Relaxed structures from a DFT study of interstitial H at the Σ9 (221)[1-10] symmetric tilt grain boundary in CsCl-type NiAl

They can include metastable forms and reference structures, such as a clean host or a free molecule. Learned potentials proposed many of the starting structures, and made any amorphous part.

A periodic cell (Al84HNi84), relaxed in r2SCAN with the first 21 atoms held:
169
Lattice="6.075 6.075 0 -6.075 6.075 0 0 0 27.7289" pbc="T T T"
Al -4.05 4.291 0.31
Al 0 4.291 0.31
Al 4.05 4.291 0.31
Ni 0 2.107 1.282
Ni -4.05 6.519 1.345
Ni 0 6.519 1.345
Ni 4.05 6.519 1.345
Ni -2.025 8.182 1.282
Ni 2.025 8.182 1.282
Ni -2.025 4.365 26.165
Ni 2.025 4.366 26.165
Ni 0 10.44 26.165
Ni -4.05 5.968 26.339
Ni 0 5.968 26.339
Ni 4.05 5.968 26.339
Al -2.025 2.268 27.45
Al 2.025 2.268 27.45
Al 0 8.343 27.45
Al 0 0.327 27.491
Al -2.025 6.402 27.491
Al 2.025 6.402 27.491
Al -2.026 5.583 2.281
Al 2.023 5.58 2.281
Al -0.001 11.658 2.281
Al -2.027 2.735 2.741
Al 2.023 2.735 2.742
Ni -4.054 4.203 2.735
Ni -0.004 4.202 2.737
Ni 4.047 4.202 2.737
Al -0.002 8.81 2.741
Ni -0.002 1.589 3.659
Ni -2.027 7.663 3.659
Ni 2.021 7.66 3.654
Al -4.052 6.26 4.003
Al -0.004 6.258 4.005
Al 4.048 6.259 4.002
Ni -2.029 4.808 4.529
Ni 2.021 4.81 4.532
Ni -0.005 10.883 4.53
Al -0.003 3.522 5.037
Al -2.03 9.596 5.036
Al 2.021 9.594 5.03
Ni -2.028 2.164 5.427
Ni 2.02 2.164 5.436
Ni -0.006 8.24 5.433
Al -0.003 0.802 5.95
Al 2.02 6.877 5.944
Al -2.031 6.876 5.952
Ni -4.056 5.535 6.404
Ni -0.004 5.541 6.413
Ni 4.047 5.543 6.407
Al -2.03 4.181 6.905
Al 2.019 4.186 6.913
Al -0.009 10.258 6.911
Ni -0.005 2.832 7.395
Ni -2.037 8.908 7.394
Ni 2.016 8.901 7.382
Al -4.056 7.569 7.835
Al -0.013 7.576 7.833
Al 4.045 7.576 7.827
Ni 2.015 6.228 8.345
Ni -0.009 0.136 8.354
Ni -2.031 6.2 8.357
Al -4.06 4.844 8.772
Al -0.004 4.863 8.787
Al 4.036 4.869 8.785
Ni -2.023 3.549 9.298
Ni 2.022 3.553 9.309
Ni -0.022 9.629 9.31
Al -0.002 2.124 9.773
Al -2.042 8.192 9.767
Al 2.013 8.22 9.769
Ni -4.057 6.806 10.131
Ni -0.024 6.865 10.145
Ni 4.033 6.874 10.132
Al 1.981 5.619 10.83
Al -2.021 5.587 10.887
Al -0.011 11.674 10.878
Ni -4.052 4.132 11.092
Ni 0.015 4.109 11.096
Ni 4.051 4.089 11.091
Al 2.011 2.728 11.611
Al -2.026 2.815 11.637
Al 0.005 8.882 11.641
H 3.237 4.851 12.238
Ni -0.022 1.72 12.328
Ni -2.009 7.798 12.32
Ni 2.025 7.812 12.305
Ni -4.044 6.203 12.467
Ni 0.017 6.19 12.462
Ni 4.053 6.212 12.473
Al 0.023 3.835 13.582
Al -2.013 5.771 13.633
Al 2.037 9.904 13.585
Al 0.012 11.835 13.637
Al 2.013 5.818 13.68
Al -1.99 9.823 13.685
Al -4.057 7.881 14.175
Al 0.032 7.87 14.179
Al 4.065 7.889 14.182
Ni -2.015 3.993 15.155
Ni 2.043 3.99 15.156
Ni 0.007 5.648 15.228
Ni -4.04 5.652 15.21
Ni 4.057 5.655 15.214
Ni 0.013 10.06 15.162
Al 0.01 0.507 16.155
Al -2.017 6.589 16.155
Al 2.037 6.586 16.177
Al 0.014 3.357 16.614
Ni -4.041 7.962 16.61
Ni 0.011 7.964 16.614
Ni 4.064 7.967 16.611
Al -2.016 9.432 16.65
Al 2.036 9.432 16.619
Ni -2.012 4.502 17.531
Ni 2.032 4.503 17.537
Ni 0.014 10.579 17.538
Al -4.04 5.906 17.878
Al 0.007 5.907 17.883
Al 4.061 5.908 17.883
Ni 0.009 1.28 18.406
Ni -2.017 7.354 18.408
Ni 2.034 7.36 18.415
Al -2.015 2.571 18.912
Al 2.034 2.569 18.911
Al 0.007 8.645 18.914
Ni 0.01 3.925 19.313
Ni -2.016 10.003 19.316
Ni 2.035 10.001 19.311
Al -2.017 5.285 19.827
Al 2.032 5.287 19.829
Al 0.008 11.362 19.829
Ni -4.042 6.622 20.283
Ni 0.006 6.623 20.286
Ni 4.057 6.624 20.285
Al 0.006 1.903 20.785
Al -2.02 7.978 20.786
Al 2.03 7.979 20.788
Ni -2.019 3.256 21.271
Ni 2.03 3.256 21.271
Ni 0.003 9.332 21.273
Al -4.046 4.592 21.711
Al 0.004 4.592 21.712
Al 4.053 4.593 21.713
Ni -2.023 5.948 22.233
Ni 2.026 5.949 22.235
Ni 0.002 12.023 22.234
Al -4.047 7.298 22.66
Al 0.002 7.299 22.661
Al 4.053 7.299 22.661
Ni 0.002 2.539 23.174
Ni -2.024 8.614 23.174
Ni 2.026 8.615 23.175
Al -2.023 3.955 23.648
Al 2.027 3.955 23.648
Al 0.002 10.03 23.649
Ni -4.048 5.31 24.027
Ni 0.001 5.31 24.028
Ni 4.051 5.311 24.028
Al 0.001 0.497 24.749
Al -2.024 6.572 24.748
Al 2.026 6.572 24.749
Ni -4.05 8.039 24.964
Ni -0.001 8.04 24.965
Ni 4.05 8.04 24.965
Al 0.001 3.273 25.513
Al -2.025 9.348 25.513
Al 2.026 9.348 25.513

A periodic cell (Al84HNi84), relaxed in r2SCAN with the first 21 atoms held:
169
Lattice="6.075 6.075 0 -6.075 6.075 0 0 0 27.7289" pbc="T T T"
Al -4.05 4.291 0.31
Al 0 4.291 0.31
Al 4.05 4.291 0.31
Ni 0 2.107 1.282
Ni -4.05 6.519 1.345
Ni 0 6.519 1.345
Ni 4.05 6.519 1.345
Ni -2.025 8.182 1.282
Ni 2.025 8.182 1.282
Ni -2.025 4.365 26.165
Ni 2.025 4.366 26.165
Ni 0 10.44 26.165
Ni -4.05 5.968 26.339
Ni 0 5.968 26.339
Ni 4.05 5.968 26.339
Al -2.025 2.268 27.45
Al 2.025 2.268 27.45
Al 0 8.343 27.45
Al 0 0.327 27.491
Al -2.025 6.402 27.491
Al 2.025 6.402 27.491
Al -2.024 5.58 2.28
Al 2.026 5.58 2.28
Al 0.001 11.655 2.281
Al -2.024 2.734 2.742
Al 2.026 2.734 2.742
Ni -4.051 4.201 2.737
Ni -0.001 4.201 2.736
Ni 4.049 4.201 2.736
Al 0.001 8.809 2.743
Ni 0.002 1.584 3.657
Ni -2.023 7.659 3.657
Ni 2.027 7.66 3.657
Al -4.048 6.256 4.004
Al 0.002 6.257 4.003
Al 4.052 6.257 4.003
Ni -2.024 4.805 4.53
Ni 2.027 4.805 4.529
Ni 0.002 10.88 4.53
Al 0.003 3.517 5.034
Al -2.022 9.591 5.034
Al 2.028 9.591 5.035
Ni -2.022 2.16 5.434
Ni 2.028 2.161 5.433
Ni 0.003 8.235 5.434
Al 0.005 0.798 5.949
Al -2.021 6.873 5.949
Al 2.029 6.873 5.95
Ni -4.045 5.536 6.408
Ni 0.005 5.537 6.406
Ni 4.056 5.537 6.405
Al -2.02 4.18 6.908
Al 2.03 4.181 6.906
Al 0.006 10.255 6.909
Ni 0.005 2.826 7.393
Ni -2.02 8.901 7.391
Ni 2.03 8.901 7.395
Al -4.044 7.567 7.833
Al 0.006 7.566 7.834
Al 4.056 7.565 7.833
Ni 0.008 0.132 8.356
Ni -2.019 6.208 8.356
Ni 2.033 6.207 8.355
Al -4.043 4.856 8.784
Al 0.006 4.857 8.78
Al 4.059 4.856 8.78
Ni -2.016 3.539 9.297
Ni 2.034 3.545 9.292
Ni 0.009 9.616 9.298
Al 0.008 2.123 9.772
Al -2.017 8.2 9.772
Al 2.033 8.195 9.773
Ni -4.042 6.845 10.146
Ni 0.006 6.841 10.146
Ni 4.06 6.838 10.145
Al -2.017 5.583 10.874
Al 2.035 5.587 10.879
Al 0.01 11.658 10.881
Ni -4.037 4.107 11.085
Ni 0.008 4.118 11.081
Ni 4.063 4.119 11.084
Al -2.013 2.793 11.632
Al 2.035 2.814 11.62
Al 0.012 8.875 11.633
Ni 0.024 1.723 12.3
Ni -2.016 7.794 12.308
Ni 2.036 7.798 12.307
Ni -4.039 6.162 12.45
Ni 0.012 6.197 12.461
Ni 4.062 6.194 12.466
Al -0.008 3.832 13.553
Al -2.006 5.741 13.62
Al 2.031 5.768 13.626
Al -1.995 9.91 13.565
Al 2.031 9.89 13.584
Al 0.016 11.852 13.633
Al -3.878 7.83 14.098
Al -0.002 7.873 14.174
Al 4.062 7.873 14.172
Ni 2.026 3.97 15.136
Ni -2.005 3.977 15.161
Ni -4.042 5.642 15.202
Ni 0.009 5.64 15.21
Ni 4.029 5.634 15.202
Ni 0.004 10.065 15.153
H 1.164 2.657 15.426
Al -2.021 6.577 16.142
Al -0.023 0.455 16.163
Al 2.019 6.59 16.15
Ni -4.073 7.944 16.581
Ni -0.004 7.966 16.605
Ni 4.047 7.951 16.604
Al -2.029 9.436 16.626
Al 2.022 9.43 16.607
Al -0.064 3.387 16.757
Ni -2.07 4.531 17.541
Ni 2.014 4.533 17.542
Ni -0.007 10.554 17.541
Al -4.072 5.908 17.881
Al -0.014 5.927 17.889
Al 4.043 5.905 17.884
Ni -0.011 1.287 18.395
Ni -2.05 7.366 18.388
Ni 2.02 7.359 18.405
Al -2.035 2.577 18.906
Al 2.007 2.579 18.9
Al -0.014 8.635 18.915
Ni -0.013 3.945 19.322
Ni -2.038 10 19.309
Ni 2.013 9.997 19.312
Al -2.042 5.298 19.831
Al 2.017 5.292 19.832
Al -0.012 11.362 19.825
Ni -4.066 6.631 20.28
Ni -0.008 6.623 20.295
Ni 4.041 6.628 20.283
Al -0.01 1.908 20.78
Al -2.038 7.979 20.779
Al 2.017 7.98 20.786
Ni -2.034 3.261 21.267
Ni 2.016 3.26 21.268
Ni -0.01 9.329 21.269
Al -4.061 4.596 21.709
Al -0.009 4.595 21.718
Al 4.042 4.594 21.709
Ni -2.036 5.953 22.235
Ni 2.017 5.951 22.238
Ni -0.011 12.027 22.231
Al -4.059 7.303 22.657
Al -0.008 7.302 22.663
Al 4.043 7.303 22.658
Ni -0.007 2.542 23.173
Ni -2.032 8.617 23.172
Ni 2.018 8.618 23.174
Al -2.032 3.957 23.647
Al 2.02 3.956 23.648
Al -0.006 10.033 23.647
Ni -4.056 5.315 24.025
Ni -0.007 5.312 24.029
Ni 4.043 5.314 24.024
Al -0.005 0.499 24.748
Al -2.03 6.574 24.749
Al 2.021 6.574 24.75
Ni -4.055 8.04 24.963
Ni -0.006 8.041 24.965
Ni 4.044 8.041 24.963
Al -0.002 3.274 25.512
Al -2.027 9.351 25.511
Al 2.023 9.351 25.511

A periodic cell (Al84HNi84), relaxed in r2SCAN with the first 21 atoms held:
169
Lattice="6.075 6.075 0 -6.075 6.075 0 0 0 27.7289" pbc="T T T"
Al -4.05 4.291 0.31
Al 0 4.291 0.31
Al 4.05 4.291 0.31
Ni 0 2.107 1.282
Ni -4.05 6.519 1.345
Ni 0 6.519 1.345
Ni 4.05 6.519 1.345
Ni -2.025 8.182 1.282
Ni 2.025 8.182 1.282
Ni -2.025 4.365 26.165
Ni 2.025 4.366 26.165
Ni 0 10.44 26.165
Ni -4.05 5.968 26.339
Ni 0 5.968 26.339
Ni 4.05 5.968 26.339
Al -2.025 2.268 27.45
Al 2.025 2.268 27.45
Al 0 8.343 27.45
Al 0 0.327 27.491
Al -2.025 6.402 27.491
Al 2.025 6.402 27.491
Al -2.025 5.578 2.28
Al 2.025 5.577 2.28
Al -0.001 11.653 2.28
Al -2.027 2.731 2.743
Al 2.024 2.732 2.743
Ni -4.052 4.199 2.735
Ni -0.003 4.199 2.737
Ni 4.048 4.199 2.737
Al 0 8.806 2.743
Ni -0.003 1.583 3.657
Ni -2.024 7.658 3.657
Ni 2.024 7.653 3.657
Al -4.051 6.255 4.001
Al -0.001 6.253 4.005
Al 4.05 6.253 4.005
Ni -2.028 4.801 4.529
Ni 2.023 4.802 4.53
Ni -0.001 10.876 4.529
Al -0.002 3.514 5.036
Al -2.025 9.589 5.036
Al 2.024 9.585 5.031
Ni -2.026 2.155 5.436
Ni 2.024 2.158 5.429
Ni -0.001 8.23 5.436
Al -0.001 0.795 5.949
Al -2.026 6.87 5.949
Al 2.024 6.866 5.951
Ni -4.051 5.531 6.399
Ni -0.003 5.534 6.412
Ni 4.052 5.533 6.412
Al -2.026 4.174 6.907
Al 2.023 4.177 6.907
Al -0.002 10.249 6.907
Ni -0.003 2.823 7.395
Ni -2.027 8.898 7.395
Ni 2.023 8.889 7.386
Al -4.052 7.561 7.825
Al -0.002 7.562 7.838
Al 4.048 7.562 7.838
Ni -0.004 0.125 8.354
Ni -2.025 6.199 8.354
Ni 2.023 6.204 8.361
Al -4.053 4.836 8.767
Al 0 4.852 8.789
Al 4.045 4.852 8.789
Ni -2.023 3.542 9.298
Ni 2.023 3.537 9.289
Ni -0.006 9.617 9.299
Al -0.005 2.114 9.774
Al -2.026 8.189 9.775
Al 2.022 8.201 9.774
Ni -4.053 6.803 10.111
Ni 0.003 6.836 10.152
Ni 4.042 6.836 10.152
Al -2.021 5.589 10.89
Al 2.022 5.578 10.903
Al -0.011 11.664 10.89
Ni -4.052 4.133 11.088
Ni 0.009 4.109 11.097
Ni 4.036 4.109 11.097
Al 2.022 2.733 11.58
Al -2.034 2.799 11.621
Al 0.001 8.873 11.621
Ni -0.018 1.747 12.34
Ni -2.015 7.822 12.341
Ni 2.021 7.816 12.3
Ni -4.054 6.227 12.45
Ni -0.006 6.194 12.478
Ni 4.049 6.193 12.478
Al -0.084 3.861 13.568
Al -2.044 5.797 13.643
Al -1.947 9.935 13.569
Al 2.021 9.912 13.579
Al 0.012 11.872 13.642
H 2.024 3.77 13.673
Al 2.021 5.841 13.657
Al -4.055 7.849 14.19
Al -0.01 7.893 14.175
Al 4.052 7.893 14.175
Ni -2.036 4.003 15.155
Ni 2.022 4.002 15.157
Ni -4.053 5.645 15.228
Ni -0.01 5.669 15.218
Ni 4.054 5.67 15.216
Ni 0.004 10.078 15.155
Al -0.001 0.524 16.16
Al -2.03 6.599 16.161
Al 2.022 6.599 16.166
Al -0.007 3.367 16.623
Ni -4.051 7.974 16.609
Ni 0 7.977 16.611
Ni 4.048 7.977 16.61
Al -2.023 9.442 16.622
Al 2.023 9.441 16.622
Ni -2.026 4.514 17.53
Ni 2.023 4.51 17.521
Ni -0.002 10.589 17.531
Al -4.052 5.918 17.882
Al -0.004 5.919 17.88
Al 4.049 5.919 17.88
Ni 0 1.295 18.406
Ni -2.03 7.37 18.406
Ni 2.022 7.369 18.409
Al -2.026 2.581 18.911
Al 2.023 2.581 18.912
Al -0.003 8.656 18.912
Ni 0.001 3.937 19.308
Ni -2.028 10.011 19.308
Ni 2.024 10.011 19.311
Al -2.027 5.296 19.826
Al 2.023 5.295 19.823
Al -0.002 11.371 19.826
Ni -4.051 6.632 20.286
Ni -0.002 6.632 20.282
Ni 4.049 6.633 20.282
Al -0.002 1.912 20.785
Al -2.027 7.987 20.785
Al 2.023 7.986 20.785
Ni -2.027 3.264 21.271
Ni 2.023 3.264 21.27
Ni -0.002 9.339 21.271
Al -4.052 4.599 21.71
Al -0.002 4.599 21.709
Al 4.048 4.599 21.709
Ni -2.028 5.954 22.233
Ni 2.022 5.954 22.233
Ni -0.003 12.03 22.233
Al -4.052 7.306 22.659
Al -0.002 7.305 22.658
Al 4.048 7.305 22.658
Ni -0.002 2.545 23.173
Ni -2.027 8.62 23.173
Ni 2.023 8.62 23.174
Al -2.027 3.96 23.647
Al 2.024 3.96 23.648
Al -0.001 10.035 23.647
Ni -4.052 5.317 24.026
Ni -0.002 5.316 24.025
Ni 4.048 5.316 24.025
Al -0.002 0.501 24.749
Al -2.026 6.576 24.749
Al 2.024 6.576 24.749
Ni -4.052 8.042 24.964
Ni -0.002 8.042 24.963
Ni 4.047 8.042 24.963
Al -0.001 3.277 25.511
Al -2.026 9.352 25.511
Al 2.024 9.352 25.511

A periodic cell (Al84HNi84), relaxed in r2SCAN with the first 21 atoms held:
169
Lattice="6.075 6.075 0 -6.075 6.075 0 0 0 27.7289" pbc="T T T"
Al -4.05 4.291 0.31
Al 0 4.291 0.31
Al 4.05 4.291 0.31
Ni 0 2.107 1.282
Ni -4.05 6.519 1.345
Ni 0 6.519 1.345
Ni 4.05 6.519 1.345
Ni -2.025 8.182 1.282
Ni 2.025 8.182 1.282
Ni -2.025 4.365 26.165
Ni 2.025 4.366 26.165
Ni 0 10.44 26.165
Ni -4.05 5.968 26.339
Ni 0 5.968 26.339
Ni 4.05 5.968 26.339
Al -2.025 2.268 27.45
Al 2.025 2.268 27.45
Al 0 8.343 27.45
Al 0 0.327 27.491
Al -2.025 6.402 27.491
Al 2.025 6.402 27.491
Al -2.025 5.584 2.281
Al 2.025 5.584 2.281
Al 0 11.659 2.281
Al -2.025 2.737 2.741
Al 2.025 2.737 2.741
Ni -4.052 4.204 2.737
Ni -0.001 4.204 2.736
Ni 4.048 4.204 2.736
Al 0 8.812 2.741
Ni 0 1.59 3.657
Ni -2.025 7.665 3.658
Ni 2.025 7.665 3.658
Al -4.049 6.262 4.003
Al 0 6.262 4.003
Al 4.051 6.262 4.003
Ni -2.025 4.812 4.53
Ni 2.025 4.812 4.53
Ni 0 10.887 4.53
Al 0.001 3.523 5.035
Al -2.024 9.599 5.035
Al 2.026 9.598 5.035
Ni -2.024 2.168 5.433
Ni 2.026 2.168 5.433
Ni 0 8.243 5.433
Al 0.001 0.806 5.95
Al -2.024 6.881 5.95
Al 2.026 6.881 5.95
Ni -4.048 5.545 6.407
Ni 0.002 5.545 6.407
Ni 4.052 5.545 6.406
Al -2.024 4.189 6.908
Al 2.026 4.189 6.908
Al 0.001 10.265 6.908
Ni 0.001 2.835 7.392
Ni -2.024 8.911 7.393
Ni 2.025 8.911 7.394
Al -4.048 7.577 7.832
Al 0.001 7.576 7.833
Al 4.051 7.577 7.833
Ni 0.003 0.145 8.356
Ni -2.023 6.217 8.355
Ni 2.027 6.218 8.356
Al -4.049 4.867 8.784
Al 0.002 4.865 8.781
Al 4.052 4.868 8.781
Ni -2.024 3.554 9.297
Ni 2.029 3.554 9.296
Ni 0.003 9.627 9.296
Al 0.002 2.138 9.772
Al -2.022 8.21 9.771
Al 2.026 8.211 9.773
Ni 0.002 6.85 10.144
Ni -4.048 6.856 10.143
Ni 4.052 6.856 10.145
Al -2.024 5.597 10.875
Al 2.03 5.598 10.877
Al 0.001 11.673 10.873
Ni -4.051 4.129 11.091
Ni 0.005 4.132 11.088
Ni 4.055 4.128 11.084
Al -2.023 2.816 11.628
Al 2.028 2.815 11.63
Al 0.002 8.886 11.63
Ni 0.003 1.74 12.299
Ni -2.023 7.805 12.299
Ni 2.028 7.811 12.304
Ni -4.042 6.207 12.457
Ni 0.003 6.204 12.463
Ni 4.052 6.207 12.46
Al 0.007 3.831 13.581
Al -2.022 5.771 13.621
Al 2.024 5.773 13.622
Al -2.031 9.904 13.561
Al 2.028 9.906 13.579
Al 0.012 11.852 13.608
Al -4.04 7.888 14.164
Al 0.001 7.874 14.168
Al 4.053 7.902 14.158
Ni -0.001 10.05 15.133
Ni -2.025 3.999 15.153
Ni 2.048 3.996 15.157
Ni -4.055 5.661 15.195
Ni 0.009 5.651 15.199
Ni 4.053 5.684 15.151
Al 0.017 0.592 16.126
Al -2.022 6.555 16.15
Al 2.034 6.572 16.153
H -0.915 10.921 16.21
Al 0.006 3.379 16.614
Ni 0.003 7.945 16.604
Ni -4.052 7.957 16.601
Ni 4.056 7.965 16.602
Al 2.025 9.427 16.603
Al -2.054 9.347 16.687
Ni -2.025 4.493 17.537
Ni 2.039 4.499 17.538
Ni 0.013 10.575 17.555
Al -4.053 5.9 17.872
Al 0.004 5.899 17.878
Al 4.035 5.932 17.916
Ni -0.004 1.272 18.401
Ni -2.03 7.328 18.405
Ni 2.014 7.362 18.402
Al -2.028 2.564 18.912
Al 2.023 2.56 18.91
Al -0.011 8.632 18.912
Ni 0.002 3.919 19.307
Ni -2.026 10 19.304
Ni 2.018 9.995 19.31
Al -2.028 5.275 19.829
Al 2.022 5.285 19.83
Al -0.005 11.362 19.837
Ni -4.05 6.617 20.282
Ni -0.005 6.615 20.286
Ni 4.043 6.629 20.305
Al -0.001 1.9 20.785
Al -2.029 7.974 20.783
Al 2.017 7.976 20.786
Ni -2.031 3.25 21.271
Ni 2.023 3.253 21.266
Ni -0.007 9.327 21.27
Al -4.055 4.588 21.711
Al -0.003 4.586 21.711
Al 4.046 4.588 21.712
Ni -2.03 5.943 22.231
Ni 2.02 5.946 22.235
Ni -0.005 12.023 22.24
Al -4.052 7.297 22.658
Al -0.005 7.296 22.66
Al 4.045 7.298 22.668
Ni -0.003 2.537 23.175
Ni -2.028 8.611 23.174
Ni 2.019 8.613 23.175
Al -2.028 3.953 23.648
Al 2.022 3.952 23.646
Al -0.003 10.028 23.648
Ni -4.054 5.309 24.026
Ni -0.002 5.308 24.026
Ni 4.046 5.306 24.029
Al -2.027 6.57 24.748
Al 2.022 6.571 24.749
Al -0.002 0.496 24.75
Ni -4.053 8.038 24.963
Ni -0.003 8.038 24.965
Ni 4.046 8.039 24.967
Al -0.001 3.273 25.513
Al -2.026 9.346 25.513
Al 2.024 9.348 25.513

A periodic cell (Al84HNi84), relaxed in r2SCAN with the first 21 atoms held:
169
Lattice="6.075 6.075 0 -6.075 6.075 0 0 0 27.7289" pbc="T T T"
Al -4.05 4.291 0.31
Al 0 4.291 0.31
Al 4.05 4.291 0.31
Ni 0 2.107 1.282
Ni -4.05 6.519 1.345
Ni 0 6.519 1.345
Ni 4.05 6.519 1.345
Ni -2.025 8.182 1.282
Ni 2.025 8.182 1.282
Ni -2.025 4.365 26.165
Ni 2.025 4.366 26.165
Ni 0 10.44 26.165
Ni -4.05 5.968 26.339
Ni 0 5.968 26.339
Ni 4.05 5.968 26.339
Al -2.025 2.268 27.45
Al 2.025 2.268 27.45
Al 0 8.343 27.45
Al 0 0.327 27.491
Al -2.025 6.402 27.491
Al 2.025 6.402 27.491
Al -2.025 5.582 2.281
Al 2.025 5.583 2.282
Al 0 11.658 2.282
Al -2.026 2.736 2.741
Al 2.025 2.735 2.742
Ni -4.052 4.202 2.737
Ni -0.002 4.202 2.737
Ni 4.048 4.203 2.738
Al -0.001 8.81 2.742
Ni -0.001 1.589 3.658
Ni -2.025 7.662 3.659
Ni 2.024 7.663 3.658
Al -4.05 6.259 4.004
Al 0 6.259 4.005
Al 4.05 6.26 4.005
Ni -2.026 4.807 4.53
Ni 2.025 4.808 4.532
Ni -0.003 10.883 4.532
Al 0 3.521 5.037
Al -2.026 9.594 5.038
Al 2.024 9.596 5.036
Ni -2.026 2.168 5.434
Ni 2.025 2.163 5.435
Ni -0.002 8.238 5.435
Al -0.001 0.803 5.949
Al 2.025 6.878 5.949
Al -2.026 6.876 5.953
Ni -4.053 5.542 6.409
Ni 0.002 5.542 6.41
Ni 4.049 5.542 6.412
Al -2.026 4.188 6.91
Al 2.025 4.184 6.909
Al -0.003 10.258 6.909
Ni -0.002 2.832 7.396
Ni -2.027 8.903 7.4
Ni 2.023 8.907 7.396
Al -4.052 7.57 7.836
Al -0.001 7.57 7.837
Al 4.048 7.575 7.832
Ni 2.031 6.214 8.35
Ni -0.008 0.138 8.351
Ni -2.026 6.214 8.365
Al -4.054 4.861 8.782
Al 0 4.861 8.782
Al 4.048 4.855 8.789
Ni 2.023 3.545 9.295
Ni -2.027 3.55 9.299
Ni -0.001 9.62 9.295
Al -0.004 2.127 9.778
Al -2.027 8.202 9.787
Al 2.024 8.203 9.777
Ni -4.058 6.839 10.145
Ni 0.003 6.839 10.145
Ni 4.048 6.844 10.135
Al -2.028 5.601 10.887
Al 2.027 5.592 10.878
Al -0.008 11.667 10.878
Ni -4.047 4.126 11.085
Ni -0.006 4.126 11.085
Ni 4.048 4.118 11.105
Al -2.028 2.804 11.632
Al 2.013 2.811 11.621
Al 0.006 8.887 11.622
Ni -0.001 1.74 12.325
Ni 2.02 7.815 12.325
Ni -2.028 7.827 12.355
Ni -4.065 6.2 12.461
Ni 0.009 6.201 12.46
Ni 4.047 6.22 12.46
Al -0.006 3.847 13.576
Al -2.028 5.762 13.623
Al 2.027 5.772 13.628
Al 2.024 9.921 13.576
Al -2.028 9.952 13.584
Al -0.008 11.847 13.628
H -2.032 8.001 13.879
Al -4.146 7.887 14.182
Al 0.087 7.887 14.182
Al 4.046 7.891 14.176
Ni -2.028 4.002 15.157
Ni 2.01 4.002 15.156
Ni -4.053 5.665 15.201
Ni -0.004 5.665 15.2
Ni 4.046 5.655 15.22
Ni 0.008 10.077 15.156
Al -0.003 0.507 16.156
Al -2.028 6.579 16.155
Al 2.023 6.582 16.156
Al -0.003 3.363 16.615
Ni -4.048 7.968 16.604
Ni -0.004 7.968 16.604
Ni 4.049 7.97 16.607
Al -2.027 9.439 16.613
Al 2.024 9.437 16.614
Ni -2.026 4.503 17.54
Ni 2.026 4.505 17.533
Ni -0.002 10.58 17.533
Al -4.052 5.908 17.876
Al -0.002 5.908 17.876
Al 4.048 5.912 17.881
Ni -0.001 1.286 18.402
Ni -2.027 7.356 18.404
Ni 2.021 7.361 18.402
Al -2.027 2.569 18.911
Al 2.024 2.571 18.907
Al -0.003 8.646 18.907
Ni -0.001 3.928 19.311
Ni -2.026 10.003 19.309
Ni 2.024 10.003 19.311
Al -2.027 5.287 19.828
Al 2.023 5.289 19.825
Al -0.002 11.364 19.825
Ni -4.051 6.624 20.281
Ni -0.002 6.624 20.281
Ni 4.048 6.625 20.285
Al -0.002 1.904 20.783
Al -2.027 7.979 20.783
Al 2.023 7.979 20.783
Ni -2.027 3.256 21.271
Ni 2.022 3.258 21.267
Ni -0.002 9.333 21.267
Al -4.052 4.594 21.71
Al -0.002 4.593 21.71
Al 4.048 4.593 21.709
Ni 2.022 5.949 22.232
Ni -2.028 5.95 22.233
Ni -0.003 12.025 22.232
Al -4.052 7.301 22.658
Al -0.002 7.301 22.657
Al 4.048 7.299 22.66
Ni -0.003 2.54 23.172
Ni -2.027 8.616 23.172
Ni 2.023 8.616 23.172
Al -2.027 3.957 23.647
Al 2.023 3.956 23.646
Al -0.001 10.031 23.646
Ni -4.053 5.313 24.026
Ni -0.002 5.313 24.026
Ni 4.048 5.31 24.027
Al -0.002 0.498 24.748
Al -2.027 6.573 24.748
Al 2.024 6.573 24.748
Ni -4.053 8.04 24.963
Ni -0.002 8.04 24.963
Ni 4.047 8.04 24.964
Al -0.001 3.275 25.511
Al -2.026 9.349 25.511
Al 2.024 9.35 25.511
